Relaxed structures from a DFT study of N on O's site in amorphous In-Ga oxide (In:Ga = 2:1)

They can include metastable forms and reference structures, such as a clean host or a free molecule. Learned potentials proposed many of the starting structures, and made any amorphous part.

A periodic cell (Ga24In48NO107, charge +1), relaxed in r2SCAN:
180
Lattice="13.2072 0 0 0 13.2072 0 0 0 13.2072" pbc="T T T"
O 4.374 11.94 0.085
Ga 12.622 7.649 0.211
O 4.787 7.697 0.247
Ga 1.468 0.383 0.35
O 12.892 1.009 0.317
O 12.936 3.914 0.303
O 0.66 9.014 0.302
O 9.692 11.442 0.293
In 5.435 5.704 0.384
In 1.642 5.113 0.485
O 3.787 4.234 0.644
Ga 11.356 4.75 0.8
O 6.553 9.853 0.943
In 11.195 12.838 0.901
O 9.914 1.241 1.089
In 7.796 11.517 1.126
In 7.071 2.814 1.437
O 12.07 6.371 1.466
O 2.182 6.895 1.481
Ga 3.497 11.261 1.476
O 1.754 12.006 1.485
O 5.235 1.763 1.744
O 6.764 4.838 1.694
In 0.098 10.58 1.656
O 8.8 7.433 1.793
O 3.48 9.465 1.837
O 1.834 1.391 1.978
In 13.079 2.552 2.046
In 3.378 2.918 2.263
O 1.428 4.048 2.341
In 5.484 8.86 2.305
O 11.174 3.831 2.406
O 11.943 11.783 2.536
O 7.167 12.807 2.655
O 8.812 10.562 2.808
Ga 9.314 8.868 2.855
O 5.737 6.982 3.045
In 9.983 1.952 3.101
In 7.738 6.134 3.057
Ga 11.54 6.733 3.143
O 3.956 12.15 3.09
Ga 2.34 0.045 3.194
O 11.945 1.298 3.183
O 8.089 2.752 3.208
In 2.349 8.256 3.212
O 0.607 9.307 3.171
O 11.082 8.507 3.268
In 5.541 0.571 3.496
O 3.69 4.168 3.941
O 3.503 1.352 4.029
O 6.146 9.903 4.043
In 1.466 5.134 4.147
O 10.078 5.92 4.101
O 12.789 6.15 4.339
In 8.15 11.88 4.284
O 8.447 8.063 4.4
O 1.063 12.785 4.413
In 12.041 12.809 4.389
O 9.688 0.096 4.455
O 2.861 6.716 4.497
In 4.827 5.887 4.55
In 12.502 9.27 4.739
O 3.259 9.557 4.716
O 0.085 3.45 4.758
In 11.408 4.357 4.897
O 7.018 5.275 4.877
O 5.96 2.101 4.996
In 4.681 11.088 5.009
O 9.935 2.915 5.253
In 7.78 3.229 5.262
O 11.557 10.969 5.311
O 6.311 12.651 5.257
Ga 9.826 7.268 5.397
Ga 7.104 9.043 5.378
In 4.034 2.853 5.57
O 0.834 8.335 5.866
O 8.289 10.417 5.949
In 1.947 0.322 6.101
O 11.26 8.148 6.091
Ga 2.514 8.959 6.245
O 11.927 0.551 6.293
O 6.307 7.639 6.257
O 3.69 12.495 6.261
In 9.876 0.875 6.426
O 4.495 4.87 6.43
O 1.331 5.173 6.419
O 2.216 2.324 6.494
Ga 0.752 3.394 6.464
Ga 6.2 0.859 6.551
Ga 7.248 6.026 6.721
O 7.921 1.554 6.876
O 8.987 6.598 6.86
In 12.985 6.927 6.945
O 5.502 10.33 6.903
O 11.651 5.303 6.957
In 10.448 10.488 6.959
O 7.517 4.141 7.219
O 4.967 2.123 7.421
In 2.922 5.98 7.45
O 3.61 7.947 7.394
O 2.133 10.283 7.51
O 9.407 12.218 7.673
In 7.39 11.305 7.783
O 0.987 13.069 7.849
O 12.877 2.965 7.861
O 12.401 10.356 8.045
In 4.047 11.471 8.052
O 5.955 12.879 8.092
In 5.489 4.18 8.238
Ga 0.703 11.315 8.205
In 12.448 0.987 8.282
In 5.566 8.443 8.262
O 6.449 6.167 8.448
O 10.284 1.654 8.454
Ga 11.844 4.324 8.528
O 1.362 7.083 8.491
O 10.074 9.082 8.462
In 10.009 6.854 8.606
In 8.547 2.883 8.691
O 7.328 9.442 8.71
O 11.984 7.345 9.027
O 3.838 5.222 9.124
O 10.137 4.59 9.235
In 2.341 8.886 9.339
In 5.155 1.241 9.371
Ga 11.833 9.238 9.424
O 4.202 9.791 9.403
O 6.508 2.83 9.544
O 11.946 12.758 9.699
O 1.712 11.25 9.826
N 2.886 12.184 9.831
In 9.83 13.138 9.797
O 12.826 4.819 10.001
O 8.288 11.758 10.095
O 3.614 2.361 10.247
In 8.793 9.518 10.152
In 0.459 6.712 10.363
O 9.006 7.183 10.382
O 5.5 7.612 10.441
O 0.347 9.033 10.35
O 0.249 1.659 10.489
In 7.126 6.224 10.477
Ga 4.098 6.356 10.558
In 2.232 0.853 10.661
O 8.572 1.6 10.671
O 10.815 10.091 10.743
O 8.084 4.39 10.787
O 5.385 13.085 10.909
O 2.612 7.348 10.997
Ga 9.903 4.484 11.159
O 6.138 10.5 11.331
In 4.178 11.134 11.25
Ga 6.994 12.144 11.323
Ga 12.5 0.271 11.401
Ga 7.204 2.798 11.38
In 13.176 3.443 11.504
O 4.9 5.068 11.6
O 10.915 3.068 11.731
In 0.731 10.546 11.782
O 10.704 0.274 11.861
Ga 3.819 3.445 11.893
O 2.006 4.061 11.88
O 0.945 12.677 11.893
O 2.714 9.999 12.145
O 8.537 9.227 12.203
O 5.579 2.577 12.292
O 0.302 6.43 12.391
In 6.371 8.733 12.364
Ga 9.713 1.768 12.482
O 7.177 6.712 12.566
Ga 10.607 10.184 12.573
O 2.938 1.204 12.681
O 10.261 5.497 12.689
In 9.197 7.323 12.884
O 7.134 12.981 12.937
In 5.09 0.653 13.019
O 8.226 2.825 12.97
O 12.276 11.117 12.992
In 2.735 8.201 13.139
O 11.005 8.447 13.142

A periodic cell (Ga24In48NO107, charge +1), relaxed in HSE06:
180
Lattice="13.2072 0 0 0 13.2072 0 0 0 13.2072" pbc="T T T"
O 4.356 11.939 0.09
Ga 12.62 7.647 0.205
O 4.786 7.693 0.227
O 12.971 3.923 0.279
O 0.651 9.017 0.309
O 9.683 11.423 0.303
Ga 1.458 0.363 0.36
O 12.891 0.995 0.358
In 5.431 5.709 0.358
In 1.659 5.108 0.492
O 3.799 4.228 0.653
Ga 11.372 4.744 0.752
In 11.186 12.812 0.888
O 6.576 9.821 0.958
O 9.939 1.224 1.122
In 7.79 11.501 1.135
O 12.063 6.364 1.449
O 2.178 6.904 1.446
In 7.066 2.833 1.452
Ga 3.488 11.261 1.486
O 1.743 11.988 1.483
O 5.251 1.76 1.736
O 6.757 4.856 1.673
In 0.092 10.574 1.665
O 8.79 7.428 1.811
O 3.493 9.462 1.845
O 1.849 1.38 1.98
In 13.067 2.538 2.021
In 3.377 2.906 2.251
O 11.18 3.807 2.335
O 1.425 4.031 2.341
In 5.483 8.867 2.32
O 11.956 11.802 2.53
O 7.14 12.774 2.661
O 8.798 10.546 2.823
Ga 9.322 8.859 2.871
In 10.005 1.974 3.105
In 7.707 6.145 3.053
Ga 11.539 6.701 3.131
O 5.727 6.995 3.067
O 3.942 12.144 3.098
Ga 2.344 0.052 3.206
O 11.961 1.336 3.242
O 8.105 2.762 3.199
In 2.339 8.26 3.2
O 0.603 9.311 3.183
O 11.083 8.476 3.28
In 5.535 0.566 3.491
O 3.695 4.136 3.93
O 3.522 1.346 4.026
In 1.446 5.114 4.144
O 10.099 5.894 4.107
O 6.125 9.884 4.065
O 12.792 6.127 4.319
In 8.143 11.889 4.279
O 2.847 6.685 4.427
O 8.468 8.059 4.417
O 1.065 12.811 4.425
In 12.039 12.806 4.383
O 9.672 0.098 4.45
In 4.798 5.85 4.513
In 12.496 9.242 4.748
O 3.251 9.547 4.723
O 0.085 3.47 4.807
In 11.417 4.361 4.947
O 7.011 5.291 4.87
O 5.965 2.105 4.984
In 4.673 11.078 5.026
O 9.934 2.928 5.241
In 7.779 3.237 5.244
O 11.564 10.949 5.309
O 6.288 12.657 5.252
Ga 9.848 7.246 5.392
Ga 7.133 9.051 5.376
In 4.041 2.845 5.562
O 0.837 8.326 5.875
O 8.276 10.451 5.943
In 1.949 0.323 6.111
O 11.291 8.096 6.088
O 11.883 0.508 6.291
O 6.375 7.683 6.322
Ga 2.514 8.956 6.254
O 3.659 12.463 6.275
In 9.852 0.88 6.407
O 4.493 4.873 6.408
O 1.357 5.18 6.434
Ga 6.198 0.867 6.543
O 2.224 2.32 6.476
Ga 0.774 3.408 6.499
Ga 7.265 6.034 6.721
O 7.914 1.558 6.857
O 9.02 6.562 6.856
O 5.482 10.356 6.927
O 11.689 5.288 6.975
In 13.004 6.921 6.958
In 10.46 10.554 6.975
O 7.53 4.134 7.192
O 4.971 2.13 7.414
O 3.625 7.939 7.377
In 2.94 5.986 7.457
O 2.129 10.263 7.532
O 9.378 12.236 7.678
In 7.376 11.322 7.77
O 0.961 13.066 7.833
O 12.887 2.95 7.88
O 12.393 10.403 8.068
In 4.039 11.477 8.071
O 5.95 12.896 8.088
In 12.417 0.975 8.243
In 5.502 4.184 8.208
Ga 0.721 11.313 8.207
In 5.57 8.477 8.263
O 10.27 1.669 8.415
O 6.468 6.126 8.444
O 10.082 9.112 8.434
Ga 11.845 4.311 8.545
O 1.373 7.091 8.5
In 10.022 6.88 8.59
In 8.538 2.882 8.666
O 7.314 9.496 8.735
O 11.988 7.361 9.02
O 3.854 5.214 9.109
O 10.143 4.584 9.252
In 5.168 1.257 9.375
In 2.342 8.887 9.355
Ga 11.836 9.25 9.415
O 4.186 9.794 9.406
O 6.507 2.85 9.529
O 11.898 12.824 9.703
O 1.714 11.271 9.831
N 2.868 12.179 9.839
In 9.798 13.189 9.806
O 12.846 4.826 9.995
In 8.806 9.527 10.138
O 8.304 11.774 10.13
O 3.61 2.334 10.253
O 8.993 7.209 10.328
O 0.353 9.048 10.343
In 0.456 6.727 10.357
O 5.51 7.601 10.404
O 0.272 1.672 10.535
In 7.143 6.239 10.457
Ga 4.109 6.355 10.538
O 8.584 1.65 10.616
In 2.234 0.838 10.683
O 10.817 10.062 10.748
O 8.072 4.411 10.83
O 5.386 13.081 10.898
O 2.626 7.347 10.986
Ga 9.892 4.482 11.161
In 4.158 11.141 11.26
Ga 6.977 12.12 11.327
Ga 12.487 0.298 11.395
Ga 7.211 2.8 11.37
O 6.104 10.49 11.355
In 0.018 3.471 11.492
O 4.891 5.075 11.6
O 10.915 3.101 11.793
In 0.718 10.542 11.793
O 10.699 0.302 11.882
Ga 3.836 3.45 11.875
O 2.035 4.074 11.888
O 0.905 12.668 11.898
O 2.697 9.992 12.133
O 8.54 9.212 12.182
O 5.572 2.559 12.26
O 0.301 6.444 12.372
In 6.377 8.733 12.37
Ga 9.746 1.793 12.54
O 7.179 6.728 12.547
Ga 10.594 10.167 12.575
O 2.929 1.163 12.686
O 10.255 5.52 12.672
In 9.188 7.327 12.906
O 7.107 12.941 12.944
In 5.092 0.644 13.012
O 8.2 2.76 12.978
O 12.262 11.094 13.004
In 2.738 8.2 13.121
O 10.994 8.441 13.157

A periodic cell (Ga24In48NO107, net moment 1 μB), relaxed in r2SCAN:
180
Lattice="13.2072 0 0 0 13.2072 0 0 0 13.2072" pbc="T T T"
O 4.324 12.031 0.006
O 12.9 0.88 0.148
Ga 12.575 7.681 0.055
Ga 1.498 0.367 0.301
O 4.783 7.712 0.257
O 9.728 11.454 0.346
O 12.919 3.846 0.372
In 5.432 5.717 0.405
O 0.666 8.979 0.359
In 1.633 5.129 0.505
O 3.791 4.258 0.656
Ga 11.36 4.76 0.812
O 6.472 9.931 0.936
In 11.227 12.86 0.949
O 9.948 1.267 1.085
In 7.812 11.519 1.136
In 7.114 2.834 1.404
O 12.024 6.419 1.413
Ga 3.511 11.267 1.392
O 2.25 6.89 1.515
O 1.767 12.026 1.477
O 5.282 1.79 1.725
O 6.8 4.852 1.681
In 0.133 10.578 1.656
O 8.752 7.467 1.797
O 3.486 9.488 1.842
O 1.778 1.413 1.956
In 13.124 2.644 2.214
In 3.398 2.925 2.256
In 5.487 8.851 2.3
O 1.466 4.104 2.373
O 11.185 3.867 2.461
O 11.954 11.738 2.559
O 7.252 12.858 2.653
O 8.809 10.571 2.822
Ga 9.288 8.874 2.878
O 5.707 6.961 3.033
O 3.985 12.165 3.026
O 11.958 1.227 3.083
In 10.005 1.957 3.104
In 7.727 6.149 3.072
Ga 11.534 6.764 3.105
Ga 2.363 0.069 3.175
O 8.111 2.76 3.196
In 2.367 8.253 3.209
O 0.636 9.327 3.198
O 11.064 8.53 3.276
In 5.587 0.588 3.459
O 3.548 1.392 3.916
O 3.692 4.167 3.962
O 6.152 9.899 4.017
O 10.064 5.962 4.09
In 1.477 5.172 4.181
O 12.781 6.175 4.306
In 8.19 11.899 4.298
O 8.399 8.084 4.42
O 1.098 12.784 4.404
In 12.079 12.795 4.395
O 9.765 0.089 4.479
In 4.831 5.871 4.572
O 2.872 6.736 4.552
O 0.063 3.443 4.693
In 12.498 9.277 4.728
O 3.279 9.55 4.691
In 11.396 4.404 4.881
O 7.015 5.265 4.881
In 4.681 11.113 4.924
O 5.975 2.101 4.984
O 9.972 2.904 5.234
O 6.341 12.653 5.209
In 7.803 3.215 5.26
Ga 9.786 7.295 5.397
Ga 7.041 9.094 5.434
O 11.635 10.986 5.391
In 4.007 2.798 5.559
O 0.812 8.341 5.897
O 8.319 10.421 5.958
O 11.207 8.201 6.09
In 1.864 0.165 6.206
Ga 2.485 9.025 6.22
O 3.752 12.58 6.169
O 12.068 0.573 6.308
O 6.288 7.616 6.268
In 9.974 0.859 6.449
O 2.161 2.212 6.42
Ga 0.726 3.326 6.412
O 4.475 4.852 6.449
O 1.327 5.111 6.408
Ga 6.235 0.856 6.519
Ga 7.239 5.996 6.732
O 7.979 1.53 6.833
O 5.559 10.293 6.79
O 11.67 5.275 6.917
O 8.978 6.575 6.857
In 12.915 6.979 6.994
In 10.497 10.397 7.005
O 7.513 4.112 7.218
O 2.173 10.464 7.347
O 4.963 2.114 7.382
In 2.889 5.99 7.417
O 3.562 7.988 7.409
O 9.506 12.182 7.686
O 12.881 2.956 7.85
In 7.464 11.329 7.789
In 4.129 11.499 7.937
O 6.041 12.874 8.024
O 1.042 12.974 8.047
O 12.384 10.197 8.127
In 5.573 8.446 8.243
In 5.46 4.16 8.259
Ga 0.686 11.187 8.322
In 12.502 0.978 8.362
O 10.328 1.611 8.456
Ga 11.849 4.327 8.518
O 6.453 6.143 8.465
O 1.334 7.108 8.52
O 10.023 9.023 8.538
In 9.939 6.81 8.644
In 8.534 2.811 8.682
O 7.316 9.452 8.685
O 11.936 7.264 8.942
O 3.814 5.282 9.107
O 10.132 4.572 9.234
In 5.033 1.19 9.309
In 2.449 8.821 9.261
O 4.234 9.885 9.324
O 6.471 2.775 9.515
Ga 11.727 9.176 9.564
N 3.469 12.706 9.644
O 12 12.706 9.734
O 1.446 10.542 9.848
In 9.878 13.065 9.818
O 12.829 4.792 10.007
O 8.239 11.769 10.058
In 8.716 9.531 10.182
O 3.629 2.484 10.258
In 0.4 6.702 10.392
O 8.969 7.163 10.435
O 5.46 7.645 10.412
O 0.24 1.657 10.492
In 7.071 6.211 10.511
O 8.588 1.608 10.612
Ga 4.057 6.386 10.56
In 2.245 0.948 10.652
O 10.661 10.256 10.735
O 8.049 4.38 10.781
O 12.952 8.682 10.915
O 5.515 0.033 10.956
O 2.584 7.415 10.997
Ga 9.864 4.473 11.168
In 4.063 11.221 11.153
Ga 7.189 2.757 11.337
O 6.034 10.552 11.311
Ga 6.981 12.143 11.331
Ga 12.556 0.207 11.459
In 13.155 3.433 11.543
O 4.874 5.123 11.606
O 10.917 3.082 11.732
O 10.695 0.259 11.831
In 0.71 10.425 11.773
O 1.099 12.616 11.77
Ga 3.815 3.478 11.902
O 1.984 4.07 11.913
O 8.423 9.24 12.215
O 5.604 2.658 12.335
O 2.747 10.069 12.259
O 0.304 6.339 12.438
In 6.299 8.788 12.352
Ga 9.739 1.75 12.462
O 7.131 6.732 12.575
Ga 10.64 10.246 12.568
O 2.945 1.279 12.682
O 10.228 5.494 12.704
O 8.243 2.788 12.924
In 9.152 7.344 12.882
O 7.17 12.969 12.95
In 5.122 0.708 13.01
O 12.316 11.143 12.98
O 10.939 8.495 13.15
In 2.74 8.228 13.176

A periodic cell (Ga24In48NO107, net moment 1 μB), relaxed in HSE06:
180
Lattice="13.2072 0 0 0 13.2072 0 0 0 13.2072" pbc="T T T"
O 4.326 12.013 0.033
Ga 12.583 7.676 0.056
O 12.916 0.91 0.246
O 4.781 7.707 0.235
Ga 1.501 0.325 0.316
O 12.924 3.873 0.312
O 9.705 11.42 0.346
In 5.428 5.721 0.38
O 0.656 8.983 0.364
In 1.643 5.124 0.51
O 3.806 4.249 0.667
Ga 11.363 4.768 0.781
In 11.202 12.816 0.915
O 6.515 9.868 0.959
O 10.001 1.264 1.114
In 7.797 11.495 1.147
In 7.095 2.848 1.412
O 12.021 6.417 1.399
Ga 3.5 11.262 1.418
O 2.241 6.898 1.48
O 1.754 11.988 1.475
O 5.285 1.78 1.724
O 6.786 4.865 1.667
In 0.118 10.569 1.667
O 8.755 7.452 1.806
O 3.496 9.477 1.85
O 1.817 1.374 1.96
In 13.096 2.544 2.03
In 3.383 2.905 2.245
O 1.432 4.044 2.342
In 5.477 8.854 2.32
O 11.191 3.844 2.392
O 11.975 11.784 2.545
O 7.209 12.81 2.661
O 8.796 10.553 2.836
Ga 9.302 8.863 2.882
In 10.027 1.985 3.108
In 7.699 6.159 3.064
Ga 11.544 6.743 3.096
O 5.699 6.971 3.057
O 3.965 12.152 3.05
Ga 2.368 0.066 3.208
O 11.983 1.303 3.187
O 8.113 2.75 3.182
In 2.348 8.246 3.199
O 0.628 9.329 3.21
O 11.073 8.51 3.274
In 5.577 0.582 3.464
O 3.56 1.381 3.933
O 3.673 4.13 3.95
O 6.131 9.875 4.045
O 10.097 5.936 4.089
In 1.45 5.119 4.16
O 12.797 6.156 4.279
In 8.182 11.904 4.293
O 8.431 8.068 4.425
O 1.099 12.801 4.434
In 12.076 12.804 4.392
O 9.742 0.09 4.47
In 4.793 5.828 4.527
O 2.846 6.69 4.472
In 12.495 9.259 4.74
O 3.276 9.531 4.695
O 0.088 3.476 4.779
In 11.423 4.387 4.891
O 7.005 5.282 4.87
O 5.972 2.106 4.979
In 4.676 11.098 4.955
O 9.963 2.924 5.212
In 7.799 3.221 5.235
O 6.323 12.658 5.211
Ga 9.818 7.26 5.393
Ga 7.091 9.082 5.415
O 11.624 10.972 5.37
In 4.01 2.795 5.559
O 0.816 8.343 5.909
O 8.302 10.444 5.948
O 11.236 8.163 6.081
In 1.878 0.196 6.217
Ga 2.489 9.021 6.228
O 3.729 12.558 6.192
O 12.008 0.545 6.306
O 6.359 7.664 6.335
In 9.939 0.86 6.427
O 2.176 2.231 6.442
O 4.475 4.861 6.425
O 1.351 5.149 6.444
Ga 6.227 0.863 6.516
Ga 0.757 3.37 6.48
Ga 7.253 6.002 6.73
O 7.966 1.535 6.812
O 5.527 10.332 6.831
O 11.704 5.266 6.921
O 9.006 6.546 6.851
In 12.942 6.967 6.997
In 10.503 10.452 7.011
O 7.524 4.102 7.184
O 4.963 2.12 7.385
In 2.914 6.004 7.435
O 3.577 7.989 7.406
O 2.184 10.443 7.373
O 9.472 12.197 7.682
In 7.448 11.348 7.774
O 12.892 2.949 7.891
In 4.121 11.514 7.966
O 6.037 12.895 8.031
O 1.004 12.972 8.017
O 12.369 10.25 8.135
In 5.474 4.162 8.231
In 5.577 8.497 8.242
In 12.466 0.97 8.315
Ga 0.704 11.184 8.31
O 10.298 1.635 8.416
Ga 11.845 4.33 8.523
O 6.473 6.09 8.46
O 1.349 7.137 8.535
O 10.027 9.051 8.507
In 8.517 2.813 8.649
In 9.955 6.838 8.624
O 7.305 9.51 8.709
O 11.942 7.289 8.924
O 3.832 5.269 9.099
O 10.137 4.587 9.24
In 5.044 1.205 9.322
In 2.451 8.84 9.275
O 4.224 9.894 9.343
O 6.474 2.791 9.506
Ga 11.731 9.191 9.546
N 3.454 12.691 9.685
O 11.937 12.794 9.74
In 9.838 13.13 9.828
O 1.425 10.548 9.854
O 12.843 4.826 9.989
O 8.255 11.791 10.091
In 8.73 9.545 10.166
O 3.628 2.462 10.275
In 0.401 6.735 10.386
O 8.964 7.181 10.386
O 5.482 7.633 10.37
O 0.265 1.68 10.537
In 7.096 6.222 10.485
Ga 4.077 6.39 10.538
O 8.6 1.64 10.577
In 2.248 0.943 10.686
O 10.664 10.235 10.733
O 8.044 4.392 10.817
O 12.952 8.696 10.901
O 5.511 0.023 10.951
O 2.612 7.425 10.987
Ga 9.862 4.474 11.155
In 4.063 11.208 11.181
Ga 7.199 2.758 11.333
O 6.021 10.54 11.345
Ga 6.97 12.128 11.338
Ga 12.54 0.261 11.448
In 13.198 3.483 11.505
O 4.866 5.13 11.607
O 10.918 3.1 11.746
In 0.69 10.428 11.778
O 1.028 12.625 11.788
O 10.705 0.284 11.877
Ga 3.839 3.49 11.892
O 2.011 4.069 11.928
O 8.433 9.216 12.189
O 5.604 2.639 12.319
O 2.721 10.067 12.252
O 0.323 6.355 12.422
In 6.316 8.776 12.361
Ga 9.775 1.784 12.514
O 7.135 6.736 12.553
Ga 10.624 10.217 12.562
O 2.942 1.218 12.691
O 10.22 5.504 12.685
O 8.225 2.73 12.94
In 9.147 7.338 12.89
In 5.124 0.691 13.009
O 12.294 11.115 12.998
O 7.143 12.93 12.966
O 10.937 8.473 13.138
In 2.742 8.229 13.159

A periodic cell (Ga24In48NO107, charge -1), relaxed in r2SCAN:
180
Lattice="13.2072 0 0 0 13.2072 0 0 0 13.2072" pbc="T T T"
Ga 12.561 7.655 0.059
O 12.957 0.908 0.221
O 4.756 7.702 0.235
Ga 1.556 0.336 0.27
O 12.917 3.852 0.328
In 5.417 5.699 0.395
O 0.646 8.955 0.373
O 9.73 11.402 0.387
In 1.636 5.108 0.524
O 3.762 4.294 0.702
Ga 11.35 4.737 0.801
O 6.416 9.902 0.933
In 11.238 12.82 0.929
O 10.046 1.282 1.079
In 7.812 11.433 1.201
Ga 3.536 11.239 1.346
In 7.091 2.824 1.361
O 12.014 6.393 1.408
O 2.219 6.877 1.542
O 1.787 11.989 1.459
O 6.816 4.839 1.65
In 0.157 10.566 1.677
O 5.273 1.764 1.755
O 8.749 7.434 1.8
O 1.852 1.358 1.935
O 3.474 9.468 1.852
In 13.118 2.513 2.031
In 3.397 2.896 2.259
In 5.46 8.808 2.302
O 11.198 3.837 2.438
O 1.429 4.022 2.357
O 11.964 11.728 2.558
O 7.276 12.814 2.706
Ga 9.301 8.82 2.894
O 8.795 10.508 2.874
O 5.692 6.918 3.025
O 4.011 12.122 3.006
O 11.982 1.244 3.137
In 10.018 1.952 3.091
In 7.719 6.111 3.062
Ga 11.543 6.725 3.106
Ga 2.396 0.018 3.169
O 8.118 2.761 3.156
In 2.356 8.228 3.231
O 0.631 9.311 3.219
O 11.079 8.494 3.273
In 5.596 0.546 3.469
O 3.552 1.342 3.95
O 3.666 4.122 3.976
O 6.13 9.834 4.042
O 10.08 5.919 4.096
In 1.472 5.105 4.166
O 12.796 6.142 4.297
In 8.203 11.877 4.34
O 8.415 8.024 4.432
O 1.11 12.739 4.383
In 12.09 12.774 4.389
O 9.781 0.06 4.47
O 2.863 6.687 4.546
In 4.818 5.822 4.565
O 0.097 3.426 4.749
In 12.488 9.248 4.743
O 3.264 9.533 4.702
In 11.429 4.351 4.854
O 7.001 5.252 4.873
O 5.989 2.077 4.972
In 4.688 11.08 4.967
O 9.978 2.883 5.203
In 7.807 3.199 5.234
O 6.336 12.62 5.235
Ga 9.796 7.226 5.421
Ga 7.07 9.031 5.421
O 11.619 10.96 5.393
In 4.018 2.752 5.572
O 0.805 8.31 5.902
O 8.308 10.377 5.972
O 11.206 8.162 6.098
In 1.851 0.166 6.183
Ga 2.47 9.014 6.229
O 3.716 12.533 6.179
O 12.086 0.56 6.283
O 6.301 7.6 6.309
In 9.989 0.861 6.421
O 1.316 5.127 6.432
Ga 6.26 0.848 6.532
O 2.171 2.202 6.458
Ga 0.749 3.335 6.459
O 4.474 4.824 6.454
O 8.003 1.527 6.802
Ga 7.224 5.96 6.761
O 11.654 5.237 6.912
O 8.966 6.554 6.886
O 5.506 10.298 6.855
In 12.917 6.93 6.994
In 10.49 10.379 7.021
O 7.52 4.092 7.186
O 4.97 2.082 7.379
In 2.899 5.989 7.405
O 3.558 7.976 7.397
O 2.138 10.414 7.393
O 9.497 12.167 7.681
In 7.441 11.304 7.79
O 12.91 2.956 7.894
In 4.063 11.524 8.002
O 6.1 12.872 8.019
O 1.019 12.959 8.018
O 12.371 10.184 8.146
In 12.504 0.973 8.332
In 5.424 4.117 8.287
In 5.556 8.464 8.258
O 10.371 1.634 8.388
Ga 0.666 11.19 8.351
Ga 11.82 4.303 8.523
O 6.444 6.08 8.496
O 1.322 7.098 8.524
O 10.012 9.006 8.555
In 8.547 2.823 8.667
In 9.915 6.794 8.68
O 7.311 9.448 8.711
O 11.922 7.24 8.945
O 3.797 5.3 9.11
O 10.106 4.552 9.248
In 2.405 8.818 9.239
In 5.052 1.113 9.331
O 4.195 9.84 9.359
O 6.499 2.759 9.468
Ga 11.723 9.146 9.572
N 3.636 12.737 9.707
O 11.995 12.711 9.717
In 9.882 13.077 9.787
O 1.424 10.539 9.881
O 12.814 4.788 10
O 8.287 11.753 10.121
O 3.657 2.505 10.238
In 8.714 9.543 10.201
In 0.402 6.684 10.397
O 5.483 7.647 10.416
O 0.271 1.639 10.491
O 8.737 1.611 10.53
O 8.937 7.127 10.463
In 2.287 0.892 10.57
In 7.046 6.117 10.551
Ga 4.048 6.415 10.554
O 8.007 4.283 10.849
O 10.674 10.218 10.758
O 12.95 8.656 10.923
O 6.119 0.592 11.046
O 2.572 7.432 11.002
In 4.002 11.204 11.138
Ga 9.808 4.413 11.19
Ga 7.111 2.48 11.291
O 6.012 10.664 11.306
Ga 12.58 0.205 11.434
Ga 7.041 12.212 11.393
In 13.191 3.428 11.513
O 4.849 5.148 11.597
O 10.934 3.073 11.748
In 0.699 10.399 11.797
O 1.076 12.598 11.779
O 10.75 0.216 11.868
Ga 3.817 3.475 11.878
O 1.996 4.084 11.911
O 8.381 9.229 12.222
In 6.257 8.812 12.307
O 2.737 10.079 12.331
O 5.578 2.773 12.447
O 0.317 6.333 12.446
Ga 9.789 1.724 12.452
O 2.956 1.276 12.623
O 7.1 6.734 12.587
Ga 10.645 10.217 12.587
O 10.183 5.454 12.722
O 8.178 2.547 12.877
In 9.118 7.32 12.87
In 5.141 0.745 13.011
O 12.316 11.113 13.009
O 10.917 8.456 13.143
O 7.147 12.863 13.097
In 2.716 8.201 13.189
O 4.29 12.085 13.168
